Relaxed surfaces of CsBe6Si9P15 (Cmcm)

Miller indices refer to the conventional cell with roughly a = 3.6 Å, b = 87.1 Å, c = 7.2 Å. A slab's termination, or an adsorbate's site, needn't be the most stable one. Unless it was free, the lattice is the bulk crystal's, which may come from another functional.

A (151) slab (48 Be, 8 Cs, 120 P and 72 Si atoms), relaxed in r2SCAN+rVV10 with the first 112 atoms held:
248
Lattice="8.0612 0 0 3.9957 44.3762 0 0 0 30.4552" pbc="T T F"
Be 7.21 10.333 12.412
P 3.166 33.225 12.544
Be 9.607 37.215 12.459
P 3.179 11.53 12.633
Si 4.776 7.691 12.733
Si 3.978 20.724 12.691
Si 7.188 34.571 12.787
P 7.928 43.581 12.783
P 8.808 30.754 12.904
P 8.842 9.034 12.998
Si 9.638 18.03 13.019
Cs 8.009 22.196 12.962
Be 2.38 4.947 13.055
Be 4.777 31.905 13.116
Si 7.497 2.496 13.153
P 6.303 27.91 13.152
P 5.577 41.032 13.162
Si 0.494 0.413 13.304
P 6.411 6.253 13.295
Be 7.21 15.381 13.342
P 5.684 19.375 13.305
Si 10.41 29.256 13.438
Be 9.607 42.339 13.403
Cs 3.978 25.089 13.495
P 11.206 38.252 13.459
P 3.179 16.532 13.553
P 4.059 3.705 13.675
Si 4.799 12.715 13.67
Si 7.211 39.595 13.724
Si 8.009 26.561 13.766
P 8.808 35.756 13.825
P 8.821 14.061 13.913
Be 2.38 10.071 13.998
Be 4.777 36.953 14.045
P 6.389 32.934 14.12
P 6.411 11.221 14.21
Si 8.045 7.397 14.332
Si 2.667 0.218 14.367
Si 10.428 34.28 14.372
P 11.286 43.279 14.425
P 3.179 21.737 14.512
P 3.978 30.436 14.479
P 3.979 8.746 14.563
Si 4.781 17.742 14.586
Be 5.611 4.831 14.667
Be 8.009 31.63 14.699
P 8.736 19.101 14.798
P 9.715 27.603 14.82
P 8.808 40.84 14.761
P 1.581 5.864 14.857
Be 2.38 15.074 14.919
Si 5.608 28.962 15.032
Be 4.777 41.873 14.951
P 6.411 16.268 15.139
P 7.21 24.967 15.107
P 6.41 37.958 15.056
P 7.164 3.425 15.194
Si 8.022 12.424 15.246
Si 3.726 2.11 15.251
Si 10.405 39.307 15.286
P 3.978 35.483 15.409
P 4 13.77 15.498
Be 5.611 9.751 15.573
Be 8.009 36.633 15.62
P 9.629 32.643 15.705
P 1.581 10.948 15.794
Si 3.178 7.109 15.894
Si 2.38 20.142 15.852
Si 5.59 33.989 15.948
P 6.33 42.999 15.943
Cs 6.411 21.615 16.123
P 7.21 30.172 16.065
Be 0.782 4.365 16.215
P 7.244 8.452 16.159
Si 8.04 17.448 16.18
Si 5.899 1.915 16.314
P 4.705 27.329 16.313
Be 3.179 31.323 16.277
P 3.978 40.45 16.323
P 4.812 5.672 16.456
Be 5.611 14.799 16.502
P 4.086 18.794 16.466
Si 10.953 44.207 16.465
Si 8.812 28.674 16.599
P 9.608 37.67 16.62
Be 8.009 41.757 16.564
P 1.581 15.95 16.714
Cs 2.38 24.507 16.656
P 2.46 3.123 16.836
Si 3.201 12.133 16.831
Si 6.411 25.98 16.927
Si 5.613 39.013 16.885
P 7.21 35.174 16.986
P 7.223 13.479 17.074
Be 8.843 9.489 17.159
Be 11.24 36.371 17.206
P 4.79 32.352 17.281
P 4.812 10.639 17.37
Si 6.447 6.815 17.493
Si 8.83 33.698 17.533
Si 5.065 44.012 17.528
P 10.441 29.854 17.64
P 9.688 42.697 17.586
P 2.381 8.164 17.724
Si 3.183 17.16 17.747
P 9.642 21.155 17.673
Be 4.013 4.249 17.828
Be 6.411 31.048 17.86
P 7.21 40.258 17.922
P 8.044 5.282 18.018
P 7.137 18.519 17.959
P 8.116 27.021 17.981
P 3.926 19.952 8.091
P 1.648 17.359 8.68
P 9.232 38.755 8.715
P 7.285 14.733 8.939
Si 7.678 18.078 8.851
Cs 9.441 22.274 8.9
P 7.638 37.17 8.941
Be 6.171 16.434 8.992
P 4.955 12.002 9.321
P 4.398 33.442 9.321
Si 2.955 12.775 9.489
Si 5.285 20.924 9.476
P 10.822 31.878 9.52
P 2.466 9.404 9.606
Be 10.982 38.08 9.641
Be 1.41 11.157 9.685
Si 3.19 18.641 9.711
Si 5.344 41.045 9.7
Cs 5.573 26.335 9.773
P 7.944 28.912 9.78
P 7.371 41.778 9.836
Si 8.042 4.43 9.877
Si 6.008 7.647 9.868
P 5.964 22.984 9.873
P 8.096 6.814 10.009
Si 8.663 35.594 10.002
Be 8.765 15.842 10.051
P 7.21 19.881 10.198
Be 6.134 32.73 10.242
P 4.792 38.915 10.247
P 5.745 4.165 10.289
Be 4.673 5.975 10.291
Si 6.408 13.349 10.396
P 4.736 17.084 10.398
Be 11.863 42.468 10.44
Si 8.748 40.108 10.482
Si 1.924 1.704 10.617
Si 3.768 30.324 10.646
Be 3.923 10.567 10.737
P 2.403 14.589 10.735
P 10.608 36.301 10.659
Be 6.439 37.586 10.82
Si 9.186 27.61 10.943
P 7.986 33.614 10.851
P 4.223 22.261 11.027
Si 1.632 8.055 11.102
P 7.989 11.81 11.053
Si 4.045 34.709 11.165
P 4.838 44.124 11.22
Be 6.694 5.85 11.29
P 5.723 31.008 11.338
P 5.599 9.296 11.39
Si 6.351 18.243 11.479
P 3.183 28.334 11.509
Be 9.662 32.248 11.46
P 10.399 41.368 11.537
P 2.295 19.667 11.594
P 3.166 6.449 11.699
Be 6.341 42.526 11.699
Si 3.825 1.177 11.769
P 0.989 3.54 11.815
Be 3.987 15.608 11.758
P 8.793 25.68 11.841
Si 7.294 29.465 11.832
P 7.992 38.563 11.926
P 8.041 16.802 11.973
Si 5.423 2.814 12.065
Si 1.533 13.009 12.102
P 5.61 36.044 12.142
Si 3.941 39.864 12.149
P 5.618 14.323 12.326
Be 8.798 14.463 18.146
Be 11.236 41.311 18.127
Si 4.058 28.427 18.155
P 5.586 2.831 18.298
P 4.725 15.678 18.3
P 4.821 37.386 18.253
Si 2.218 1.501 18.407
Si 6.343 11.989 18.433
Si 8.697 38.608 18.468
Si 9.224 19.207 18.552
P 6.184 24.431 18.575
P 10.466 34.878 18.566
Be 3.975 9.11 18.783
P 2.425 13.086 18.771
Si 6.645 16.511 18.945
P 7.989 32.087 18.884
Be 6.474 36.093 18.906
P 7.84 10.401 18.954
Si 1.515 6.637 19.072
P 4.831 42.475 19.115
P 5.675 29.582 19.23
Si 3.985 33.321 19.208
Be 7.257 3.646 19.362
P 5.643 7.741 19.422
Be 4.283 13.964 19.392
P 3.196 26.793 19.437
P 10.285 39.828 19.447
Si 4.409 1.334 19.513
Be 9.702 30.83 19.549
P 3.011 5.081 19.642
Si 1.722 11.115 19.622
P 2.358 17.845 19.707
P 4.45 23.696 19.731
Si 9.296 43.494 19.714
Si 4.158 38.907 19.768
Be 6.497 41.21 19.785
Cs 4.776 20.34 19.884
Si 7.236 28.026 19.893
Be 8.979 35.528 19.937
P 0.842 2.311 20.027
Be 7.475 8.649 20.021
P 7.65 14.902 20.041
P 7.904 37.271 20.007
Si 5.13 25.751 20.144
Si 7.441 33.893 20.141
Si 4.987 5.731 20.25
P 6.047 13.295 20.282
P 5.435 34.66 20.294
Be 2.635 3.278 20.641
Be 4.24 30.242 20.632
P 2.757 9.531 20.661
Cs 9.025 24.375 20.694
P 3.115 31.937 20.666
Si 2.73 28.603 20.775
Si 11.478 43.232 20.756
P 1.157 7.943 20.914
P 8.758 29.322 20.929
P 8.059 42.145 20.938
Si 1.283 0.248 21.002
Be 9.82 41.021 21.095
P 6.026 4.11 21.218
P 5.209 40.062 21.263
P 4.427 2.544 21.478
P 6.507 26.716 21.516
P 11.657 41.381 22.095
